Relaxed structures from a DFT study of these cases:
- tricarbonyl(trimethylenemethane)ruthenium adsorbed on a full inhibitor layer of (dimethylamino)trimethylsilane (bound by SiMe3(NMe2) + H* → SiC3H9* + C2H7N; 3.0 per nm²) on hydroxylated monoclinic ZrO2(-111), with 4.5 bridging OH per nm²
- the reaction Ru(tmm)(CO)3 → Ru(tmm)(CO)2* + CO (Ru(tmm)(CO)3 = tricarbonyl(trimethylenemethane)ruthenium) at a full inhibitor layer of (dimethylamino)trimethylsilane (bound by SiMe3(NMe2) + H* → SiC3H9* + C2H7N; 3.0 per nm²) on hydroxylated monoclinic ZrO2(-111), with 4.5 bridging OH per nm²
- the reaction O-H* + Ru(tmm)(CO)3 → O-Ru(CO)3(tmm·H)* (Ru(tmm)(CO)3 = tricarbonyl(trimethylenemethane)ruthenium) at a full inhibitor layer of (dimethylamino)trimethylsilane (bound by SiMe3(NMe2) + H* → SiC3H9* + C2H7N; 3.0 per nm²) on hydroxylated monoclinic ZrO2(-111), with 4.5 bridging OH per nm²
- tricarbonyl(trimethylenemethane)ruthenium adsorbed on a full inhibitor layer of (dimethylamino)trimethylsilane (bound by SiMe3(NMe2) + H* → SiC3H9* + C2H7N; 3.0 per nm²), less one molecule per cell, on hydroxylated monoclinic ZrO2(-111), with 4.5 bridging OH per nm²
- the reaction O-H* + Ru(tmm)(CO)3 → O-Ru(CO)3(tmm·H)* (Ru(tmm)(CO)3 = tricarbonyl(trimethylenemethane)ruthenium) at a full inhibitor layer of (dimethylamino)trimethylsilane (bound by SiMe3(NMe2) + H* → SiC3H9* + C2H7N; 3.0 per nm²), less one molecule per cell, on hydroxylated monoclinic ZrO2(-111), with 4.5 bridging OH per nm²
- the reaction Ru(tmm)(CO)3 → Ru(tmm)(CO)2* + CO (Ru(tmm)(CO)3 = tricarbonyl(trimethylenemethane)ruthenium) at a full inhibitor layer of (dimethylamino)trimethylsilane (bound by SiMe3(NMe2) + H* → SiC3H9* + C2H7N; 3.0 per nm²), less one molecule per cell, on hydroxylated monoclinic ZrO2(-111), with 4.5 bridging OH per nm²

They can include metastable forms and reference structures, such as a clean host or a free molecule. Learned potentials proposed many of the starting structures, and made any amorphous part.

A slab (C16H42O81RuSi3Zr36), relaxed in r2SCAN+rVV10 with the first 45 atoms held:
179
Lattice="11.9703 0 0 -4.9808 11.1149 0 0 0 32.5" pbc="T T F"
H 0.136 2.003 6.001
H 6.455 5.707 6.001
H 0.808 9.414 6
H 7.439 2.711 6.131
H 1.79 6.416 6.131
H -3.862 10.115 6.135
O -0.314 2.757 6.399
O 6.005 6.461 6.4
O 0.357 10.167 6.4
O 7.946 3.331 6.665
O 2.297 7.037 6.664
O -3.355 10.739 6.665
O 10.665 0.424 7.316
O 5.014 4.129 7.315
O -0.636 7.834 7.316
O 4.149 0.677 7.63
O 8.146 0.699 7.563
Zr 9.684 2.355 7.648
O -1.501 4.382 7.631
O 2.496 4.404 7.561
Zr 4.033 6.059 7.648
O -3.155 8.109 7.562
O 4.819 8.087 7.63
Zr -1.617 9.764 7.648
Zr 3.741 2.632 8.046
Zr -1.91 6.337 8.046
Zr 4.411 10.042 8.046
Zr 6.226 0.108 8.101
Zr 0.575 3.813 8.1
Zr 6.894 7.518 8.101
O 1.751 2.014 8.175
O 8.07 5.719 8.178
O 2.42 9.424 8.178
Zr 0.501 0.4 8.405
Zr 6.821 4.106 8.405
Zr 1.17 7.811 8.405
O 5.89 2.14 8.743
O 0.24 5.845 8.743
O 6.559 9.55 8.743
O -0.659 2.231 9.026
O 5.661 5.936 9.027
O 0.01 9.641 9.027
O 8.57 3.07 9.241
O 2.919 6.775 9.241
O -2.731 10.48 9.241
O 3.79 3.02 9.981
O -1.85 6.7 9.986
O 4.471 10.429 9.996
O 6.676 0.181 10.323
O 1.025 3.888 10.301
O 7.351 7.596 10.309
O 0.254 0.311 10.543
O 6.559 4.02 10.532
O 0.913 7.732 10.55
Zr 6.2 9.446 10.846
Zr 5.557 2.038 10.858
Zr -0.086 5.729 10.856
O 4.915 7.881 11.041
O 4.251 0.466 11.066
Zr -0.265 2.327 11.127
O -1.405 4.165 11.062
Zr 6.051 6.029 11.131
Zr 0.405 9.744 11.207
Zr 8.612 3.523 11.277
Zr 2.956 7.257 11.268
Zr -2.656 10.965 11.259
O 9.756 1.725 11.417
O 4.103 5.456 11.423
O -1.577 9.133 11.421
Zr 8.421 0.174 11.604
Zr 2.78 3.888 11.583
Zr -2.863 7.534 11.556
O 1.806 1.871 11.875
O 8.105 5.534 11.888
O 2.499 9.284 11.879
O 7.297 1.987 12.067
O 1.645 5.701 12.062
O -4.007 9.39 12.095
O 4.545 2.971 12.424
O -1.103 6.62 12.455
O 5.257 10.35 12.479
O -0.202 2.797 13.146
O 6.151 6.574 13.144
O 0.45 10.108 13.209
O 8.932 3.602 13.498
O 3.273 7.338 13.467
O -2.36 11.044 13.477
O -3.211 7.412 13.641
O 8.135 0.078 13.712
O 2.451 3.808 13.69
Zr 1.547 1.761 14.011
Zr 7.851 5.444 14.05
Zr 2.18 9.175 14.028
Zr -3.588 9.437 14.166
O 6.568 3.884 14.337
O 0.879 7.59 14.347
O 0.281 0.179 14.435
Zr 4.552 3.326 14.39
Zr 2.07 5.791 14.412
Zr -1.112 6.997 14.418
Zr 5.243 10.72 14.437
Zr 7.667 2.033 14.471
O 5.69 1.493 14.589
Zr -1.247 3.557 14.659
O 0.087 5.174 14.679
Zr 5.078 7.275 14.655
O 6.498 8.918 14.773
O 4.19 5.364 14.86
Zr -0.637 11.023 14.941
O 9.841 1.622 14.953
O -1.727 8.954 14.981
O 3.253 1.827 15.078
O -2.363 5.421 15.146
O 4.019 9.124 15.09
O 0.486 2.652 15.718
O 6.751 6.297 15.726
O 1.248 10.092 15.676
H 1.031 3.326 16.142
O 2.213 6.131 16.404
O 7.676 2.205 16.488
H 1.322 9.851 16.6
H -4.107 11.099 16.746
O -1.132 10.951 16.813
O 4.718 3.229 16.92
H -0.841 6.418 17.016
H -0.161 8.076 16.962
H -2.991 9.736 17.043
H 10.453 0.367 17.2
H -1.074 2.937 17.245
H -2.936 7.693 17.207
H 5.645 8.83 17.176
H 3.883 10.67 17.208
H 9.646 4.223 17.277
Si 6.789 6.573 17.353
H 4.491 7.506 17.361
C -0.204 7.145 17.537
C -3.759 10.374 17.481
C 4.402 2.351 17.586
C 9.491 0.292 17.721
C 5.482 7.871 17.663
Si 8.665 1.984 17.764
C 10.002 3.304 17.757
Si 1.475 6.378 17.83
H 7.365 9.758 17.793
C 8.488 7.068 17.912
H 1.059 1.833 17.983
H 6.751 4.195 18.04
H 9.081 6.168 18.08
H 0.609 4.063 18.182
C 6.319 5.123 18.414
H 5.238 5 18.48
H -0.726 7.374 18.47
Ru 3.845 0.853 18.605
H 2.797 8.394 18.559
C 1.278 4.742 18.712
H 5.39 8.052 18.738
H 4.717 11.012 18.72
C -3.23 11.064 18.694
C 1.575 1.336 18.795
H 10.321 3.579 18.766
H 2.252 4.253 18.809
O 1.508 10.492 18.823
C 0.533 11.083 18.772
H 8.427 7.6 18.866
C 2.444 7.464 19.003
H 6.676 2.192 19.305
C 7.761 2.172 19.412
H 6.701 5.294 19.425
H 3.31 6.932 19.401
H -2.15 9.339 19.371
C -2.38 10.373 19.596
H 0.871 4.873 19.719
H 1.55 1.84 19.752
H 1.802 7.726 19.85
H 8.044 3.107 19.899
H 8.014 1.356 20.092
C 3.969 1.753 20.256
H -2.373 10.636 20.647
O 4.074 2.314 21.25

A slab (C16H42O81RuSi3Zr36), relaxed in r2SCAN+rVV10 with the first 45 atoms held:
179
Lattice="11.9703 0 0 -4.9808 11.1149 0 0 0 32.5" pbc="T T F"
H 0.136 2.003 6.001
H 6.455 5.707 6.001
H 0.808 9.414 6
H 7.439 2.711 6.131
H 1.79 6.416 6.131
H -3.862 10.115 6.135
O -0.314 2.757 6.399
O 6.005 6.461 6.4
O 0.357 10.167 6.4
O 7.946 3.331 6.665
O 2.297 7.037 6.664
O -3.355 10.739 6.665
O 10.665 0.424 7.316
O 5.014 4.129 7.315
O -0.636 7.834 7.316
O 4.149 0.677 7.63
O 8.146 0.699 7.563
Zr 9.684 2.355 7.648
O -1.501 4.382 7.631
O 2.496 4.404 7.561
Zr 4.033 6.059 7.648
O -3.155 8.109 7.562
O 4.819 8.087 7.63
Zr -1.617 9.764 7.648
Zr 3.741 2.632 8.046
Zr -1.91 6.337 8.046
Zr 4.411 10.042 8.046
Zr 6.226 0.108 8.101
Zr 0.575 3.813 8.1
Zr 6.894 7.518 8.101
O 1.751 2.014 8.175
O 8.07 5.719 8.178
O 2.42 9.424 8.178
Zr 0.501 0.4 8.405
Zr 6.821 4.106 8.405
Zr 1.17 7.811 8.405
O 5.89 2.14 8.743
O 0.24 5.845 8.743
O 6.559 9.55 8.743
O -0.659 2.231 9.026
O 5.661 5.936 9.027
O 0.01 9.641 9.027
O 8.57 3.07 9.241
O 2.919 6.775 9.241
O -2.731 10.48 9.241
O 3.79 3.018 9.982
O -1.851 6.699 9.986
O 4.471 10.428 9.996
O 6.675 0.181 10.323
O 1.025 3.888 10.301
O 7.351 7.596 10.309
O 0.254 0.311 10.543
O 6.559 4.019 10.531
O 0.913 7.732 10.549
Zr 6.2 9.446 10.846
Zr 5.557 2.038 10.859
Zr -0.087 5.729 10.857
O 4.916 7.881 11.042
O 4.251 0.466 11.07
Zr -0.264 2.327 11.127
O -1.404 4.165 11.064
Zr 6.051 6.029 11.13
Zr 0.404 9.743 11.207
Zr 8.612 3.522 11.277
Zr 2.956 7.256 11.268
Zr -2.657 10.965 11.259
O 9.756 1.724 11.417
O 4.103 5.456 11.42
O -1.578 9.133 11.419
Zr 8.421 0.173 11.603
Zr 2.78 3.888 11.583
Zr -2.863 7.535 11.556
O 1.807 1.871 11.876
O 8.105 5.533 11.887
O 2.499 9.283 11.878
O 7.296 1.986 12.067
O 1.646 5.701 12.061
O -4.008 9.39 12.095
O 4.55 2.978 12.425
O -1.103 6.621 12.455
O 5.256 10.348 12.48
O -0.203 2.794 13.146
O 6.15 6.568 13.145
O 0.446 10.097 13.212
O 8.928 3.598 13.499
O 3.276 7.337 13.468
O -2.362 11.044 13.478
O -3.212 7.412 13.639
O 8.134 0.075 13.709
O 2.45 3.808 13.69
Zr 1.545 1.761 14.013
Zr 7.851 5.441 14.048
Zr 2.18 9.172 14.026
Zr -3.591 9.436 14.165
O 0.882 7.583 14.343
O 0.278 0.179 14.435
Zr 4.552 3.325 14.392
O 6.573 3.878 14.366
Zr 2.069 5.789 14.416
Zr -1.112 6.998 14.418
Zr 5.24 10.72 14.438
Zr 7.663 2.024 14.475
O 5.684 1.49 14.58
Zr -1.248 3.559 14.657
O 0.084 5.172 14.674
Zr 5.079 7.273 14.656
O 6.495 8.918 14.775
O 4.193 5.364 14.863
Zr -0.641 11.02 14.944
O 9.836 1.622 14.955
O -1.731 8.957 14.981
O 3.251 1.83 15.077
O -2.364 5.422 15.143
O 4.014 9.125 15.098
O 0.479 2.653 15.722
O 6.76 6.3 15.72
O 1.236 10.078 15.667
H 1.025 3.325 16.147
O 2.205 6.103 16.411
O 7.654 2.116 16.5
H 1.444 10.002 16.598
H 0.86 0.019 16.749
O -1.142 10.967 16.815
O 4.692 3.243 16.935
H -0.097 8.107 16.91
H -0.846 6.475 16.994
H -3.004 9.768 17.03
H 10.495 0.389 17.185
H -1.123 2.971 17.228
H -2.937 7.737 17.189
H 5.617 8.781 17.193
H 9.554 4.214 17.254
Si 6.816 6.557 17.349
H 3.962 10.629 17.254
H 4.496 7.426 17.381
C -0.19 7.193 17.505
C -3.776 10.398 17.474
C 4.378 2.365 17.6
C 9.553 0.286 17.734
C 9.944 3.314 17.742
C 5.478 7.818 17.681
Si 8.659 1.944 17.771
Si 1.46 6.378 17.827
H 7.348 9.776 17.773
C 8.506 7.099 17.895
H 1.035 1.849 18.015
H 6.821 4.16 17.951
H 9.122 6.214 18.063
H 0.55 4.078 18.169
C 6.42 5.072 18.393
H -0.714 7.464 18.425
H 5.347 4.941 18.534
Ru 3.824 0.859 18.613
H 2.812 8.367 18.574
H 10.264 3.611 18.744
C 1.209 4.752 18.715
O 1.471 10.463 18.744
H 4.822 11.036 18.735
C -3.25 11.071 18.698
C 0.505 11.072 18.741
C 1.554 1.341 18.818
H 2.173 4.25 18.849
H 8.432 7.629 18.849
H 5.386 7.998 18.755
C 2.441 7.441 19.011
H 6.681 2.234 19.306
C 7.755 2.091 19.424
H 6.877 5.201 19.378
H 3.296 6.893 19.413
H -2.164 9.34 19.353
C -2.397 10.371 19.59
H 0.772 4.898 19.708
H 1.534 1.832 19.782
H 1.797 7.708 19.854
H 7.91 1.205 20.043
H 8.125 2.952 19.984
C 3.963 1.745 20.269
H -2.389 10.621 20.645
O 4.071 2.292 21.27

A slab (C16H42O81RuSi3Zr36), relaxed in r2SCAN+rVV10 with the first 45 atoms held:
179
Lattice="11.9703 0 0 -4.9808 11.1149 0 0 0 32.5" pbc="T T F"
H 0.136 2.003 6.001
H 6.455 5.707 6.001
H 0.808 9.414 6
H 7.439 2.711 6.131
H 1.79 6.416 6.131
H -3.862 10.115 6.135
O -0.314 2.757 6.399
O 6.005 6.461 6.4
O 0.357 10.167 6.4
O 7.946 3.331 6.665
O 2.297 7.037 6.664
O -3.355 10.739 6.665
O 10.665 0.424 7.316
O 5.014 4.129 7.315
O -0.636 7.834 7.316
O 4.149 0.677 7.63
O 8.146 0.699 7.563
Zr 9.684 2.355 7.648
O -1.501 4.382 7.631
O 2.496 4.404 7.561
Zr 4.033 6.059 7.648
O -3.155 8.109 7.562
O 4.819 8.087 7.63
Zr -1.617 9.764 7.648
Zr 3.741 2.632 8.046
Zr -1.91 6.337 8.046
Zr 4.411 10.042 8.046
Zr 6.226 0.108 8.101
Zr 0.575 3.813 8.1
Zr 6.894 7.518 8.101
O 1.751 2.014 8.175
O 8.07 5.719 8.178
O 2.42 9.424 8.178
Zr 0.501 0.4 8.405
Zr 6.821 4.106 8.405
Zr 1.17 7.811 8.405
O 5.89 2.14 8.743
O 0.24 5.845 8.743
O 6.559 9.55 8.743
O -0.659 2.231 9.026
O 5.661 5.936 9.027
O 0.01 9.641 9.027
O 8.57 3.07 9.241
O 2.919 6.775 9.241
O -2.731 10.48 9.241
O 3.793 3.025 9.988
O -1.859 6.72 9.993
O 4.473 10.433 9.986
O 6.677 0.179 10.306
O 1.028 3.889 10.303
O 7.354 7.594 10.313
O 0.251 0.313 10.545
O 6.571 4.028 10.537
O 0.912 7.727 10.541
Zr 5.551 2.036 10.854
Zr -0.1 5.736 10.861
Zr 6.225 9.437 10.861
O -1.409 4.168 11.039
O 4.914 7.877 11.037
O 4.246 0.473 11.056
Zr -0.26 2.328 11.126
Zr 6.055 6.039 11.132
Zr 0.402 9.737 11.143
Zr 8.617 3.538 11.274
Zr 2.96 7.247 11.272
Zr -2.681 10.945 11.266
O 9.761 1.728 11.434
O 4.102 5.453 11.417
O -1.559 9.135 11.408
Zr 8.431 0.163 11.576
Zr 2.776 3.892 11.594
Zr -2.87 7.567 11.605
O 1.822 1.869 11.88
O 8.114 5.563 11.904
O 2.469 9.275 11.887
O 7.301 1.983 12.064
O 1.645 5.694 12.068
O -4.005 9.388 12.106
O 4.578 3.007 12.436
O -1.111 6.623 12.473
O 5.207 10.309 12.454
O -0.154 2.874 13.117
O 6.152 6.565 13.15
O 0.434 10.183 13.154
O -2.342 11.022 13.441
O 8.932 3.622 13.465
O 3.297 7.318 13.465
O 8.13 0.054 13.689
O 2.48 3.786 13.723
O -3.168 7.479 13.734
Zr 1.559 1.764 14.005
Zr 2.198 9.172 14.026
Zr 7.866 5.46 14.054
O 0.213 0.228 14.196
O 0.892 7.628 14.296
Zr 7.71 2.012 14.4
Zr 4.58 3.308 14.397
Zr 2.093 5.797 14.444
Zr -1.087 7.009 14.441
Zr -3.557 9.505 14.385
Zr 5.232 10.722 14.406
O 5.713 1.473 14.49
O 6.619 3.861 14.484
Zr -1.226 3.581 14.629
O 0.114 5.2 14.685
Zr 5.09 7.283 14.671
Zr -0.587 10.989 14.697
O 6.462 8.952 14.764
O 9.84 1.661 14.874
O 4.211 5.339 14.902
O 3.333 1.729 15.05
O -1.526 9.026 14.989
O -2.346 5.403 15.131
O 3.986 9.112 15.083
O 0.444 2.61 15.69
O 6.788 6.332 15.683
O 1.185 10.152 15.668
H 1.692 10.875 16.087
H 0.98 3.18 16.255
O -3.329 10.512 16.285
H -4.125 11.057 16.319
O 7.631 1.521 16.389
O 2.2 6.29 16.384
H 10.802 0.349 16.913
H -0.607 7.798 16.857
H 4.423 10.312 16.933
H -0.79 6.006 17
H 9.235 3.874 17.078
H 6.735 3.657 17.334
Si 6.611 6.158 17.322
H 4.274 7.079 17.259
C 9.893 0.034 17.443
H -1.248 2.917 17.376
O 2.941 3.243 17.368
H 5.075 4.257 17.462
C -0.376 6.908 17.459
H -0.273 9.865 17.501
Si 8.705 1.484 17.631
C 2.725 2.121 17.584
H 5.476 8.372 17.551
H 2.228 9.089 17.645
C 9.69 3.093 17.699
C 6.106 4.429 17.781
Si 1.459 6.729 17.776
C 5.225 7.327 17.752
H 8.415 7.718 17.802
H 9.009 6.056 17.886
H 5.327 0.403 18.006
C 8.174 6.707 18.143
C -0.422 10.757 18.095
Ru 2.447 0.399 18.208
H -0.911 7.046 18.401
C 2.086 8.359 18.445
H 5.24 10.766 18.411
H 9.749 3.504 18.71
H 5.006 7.252 18.821
H -2.04 8.754 18.793
H 6.133 4.3 18.867
H 1.127 4.512 18.887
C 0.816 0.858 19.019
H 3.021 8.261 18.995
C 1.667 5.436 19.108
H 1.338 8.767 19.131
C 7.799 1.238 19.243
H 8.082 6.732 19.232
H 7.319 0.257 19.283
H 2.717 5.173 19.254
H 7.028 1.996 19.399
C -2.116 9.633 19.416
C -1.082 10.605 19.358
O -0.077 1.221 19.655
H 4.306 1.547 19.932
C 3.592 0.736 20.008
H 8.505 1.296 20.076
H 1.281 5.828 20.053
H -2.711 9.544 20.316
H 3.007 0.716 20.92
O -3.55 9.998 25.828
C -2.875 9.269 26.357

A slab (C15H42O80RuSi3Zr36), relaxed in r2SCAN+rVV10 with the first 45 atoms held:
177
Lattice="11.9703 0 0 -4.9808 11.1149 0 0 0 32.5" pbc="T T F"
H 0.136 2.003 6.001
H 6.455 5.707 6.001
H 0.808 9.414 6
H 7.439 2.711 6.131
H 1.79 6.416 6.131
H -3.862 10.115 6.135
O -0.314 2.757 6.399
O 6.005 6.461 6.4
O 0.357 10.167 6.4
O 7.946 3.331 6.665
O 2.297 7.037 6.664
O -3.355 10.739 6.665
O 10.665 0.424 7.316
O 5.014 4.129 7.315
O -0.636 7.834 7.316
O 4.149 0.677 7.63
O 8.146 0.699 7.563
Zr 9.684 2.355 7.648
O -1.501 4.382 7.631
O 2.496 4.404 7.561
Zr 4.033 6.059 7.648
O -3.155 8.109 7.562
O 4.819 8.087 7.63
Zr -1.617 9.764 7.648
Zr 3.741 2.632 8.046
Zr -1.91 6.337 8.046
Zr 4.411 10.042 8.046
Zr 6.226 0.108 8.101
Zr 0.575 3.813 8.1
Zr 6.894 7.518 8.101
O 1.751 2.014 8.175
O 8.07 5.719 8.178
O 2.42 9.424 8.178
Zr 0.501 0.4 8.405
Zr 6.821 4.106 8.405
Zr 1.17 7.811 8.405
O 5.89 2.14 8.743
O 0.24 5.845 8.743
O 6.559 9.55 8.743
O -0.659 2.231 9.026
O 5.661 5.936 9.027
O 0.01 9.641 9.027
O 8.57 3.07 9.241
O 2.919 6.775 9.241
O -2.731 10.48 9.241
O 3.793 3.025 9.988
O -1.859 6.72 9.993
O 4.473 10.433 9.986
O 6.677 0.179 10.306
O 1.028 3.889 10.303
O 7.354 7.594 10.312
O 0.251 0.313 10.545
O 6.571 4.028 10.537
O 0.912 7.728 10.541
Zr 5.55 2.036 10.854
Zr -0.101 5.736 10.861
Zr 6.225 9.437 10.861
O -1.409 4.169 11.039
O 4.914 7.877 11.037
O 4.246 0.473 11.056
Zr -0.26 2.328 11.126
Zr 6.055 6.039 11.132
Zr 0.402 9.737 11.143
Zr 8.617 3.538 11.274
Zr 2.96 7.246 11.272
Zr -2.681 10.945 11.267
O 9.761 1.728 11.433
O 4.102 5.453 11.416
O -1.559 9.136 11.408
Zr 8.43 0.163 11.576
Zr 2.776 3.892 11.595
Zr -2.87 7.567 11.605
O 1.822 1.869 11.88
O 8.114 5.563 11.903
O 2.468 9.275 11.888
O 7.3 1.982 12.064
O 1.644 5.694 12.068
O -4.006 9.387 12.106
O 4.578 3.008 12.437
O -1.112 6.623 12.473
O 5.207 10.309 12.455
O -0.155 2.872 13.117
O 6.152 6.564 13.15
O 0.435 10.184 13.153
O -2.343 11.022 13.441
O 8.931 3.622 13.464
O 3.296 7.319 13.466
O 8.129 0.054 13.69
O 2.479 3.786 13.724
O -3.169 7.479 13.735
Zr 1.558 1.763 14.006
Zr 2.198 9.171 14.027
Zr 7.865 5.46 14.054
O 0.213 0.228 14.199
O 0.892 7.628 14.297
Zr 7.711 2.012 14.4
Zr 4.58 3.308 14.398
Zr 2.092 5.797 14.443
Zr -1.088 7.008 14.441
Zr -3.556 9.505 14.386
Zr 5.232 10.721 14.406
O 5.712 1.473 14.488
O 6.619 3.862 14.486
Zr -1.226 3.58 14.629
O 0.112 5.2 14.68
Zr 5.091 7.283 14.672
Zr -0.585 10.989 14.694
O 6.461 8.953 14.763
O 9.84 1.662 14.874
O 4.21 5.34 14.903
O 3.333 1.728 15.048
O -1.525 9.027 14.985
O -2.347 5.402 15.131
O 3.985 9.112 15.084
O 0.443 2.614 15.69
O 6.788 6.334 15.683
O 1.181 10.15 15.672
H 1.689 10.873 16.09
H 0.978 3.183 16.257
O -3.327 10.504 16.289
H -4.128 11.041 16.333
O 7.631 1.519 16.389
O 2.193 6.279 16.386
H -0.595 7.825 16.835
H 10.805 0.357 16.911
H 4.43 10.315 16.929
H -0.814 6.035 16.977
H 9.231 3.875 17.079
H 6.753 3.669 17.334
Si 6.614 6.166 17.322
H 4.271 7.07 17.263
C 9.898 0.038 17.441
H -1.251 2.923 17.387
O 2.968 3.244 17.367
C -0.387 6.93 17.438
H 5.091 4.255 17.492
H 5.462 8.374 17.549
H -0.273 9.858 17.524
Si 8.705 1.483 17.631
C 2.745 2.123 17.582
C 9.684 3.095 17.703
H 2.253 9.064 17.665
C 6.126 4.436 17.792
Si 1.442 6.718 17.772
C 5.221 7.327 17.751
H 8.433 7.723 17.767
H 9.005 6.058 17.912
H 5.331 0.394 18.026
C 8.176 6.728 18.138
C -0.422 10.752 18.115
Ru 2.45 0.406 18.211
H -0.926 7.077 18.375
H 5.246 10.768 18.408
C 2.084 8.334 18.459
H 9.736 3.507 18.714
H 1.075 4.489 18.844
H 5.008 7.252 18.821
H -2.061 8.764 18.817
H 6.175 4.308 18.878
C 0.817 0.88 19.009
H 3.006 8.219 19.026
C 1.611 5.408 19.092
H 1.331 8.753 19.133
C 7.797 1.23 19.241
H 8.072 6.79 19.224
H 7.328 0.243 19.281
H 2.656 5.141 19.264
H 7.018 1.98 19.395
C -2.129 9.645 19.436
C -1.09 10.61 19.375
O -0.077 1.254 19.637
H 4.306 1.555 19.938
C 3.587 0.747 20.015
H 1.199 5.787 20.032
H 8.5 1.296 20.076
H -2.727 9.567 20.336
H 2.998 0.735 20.925
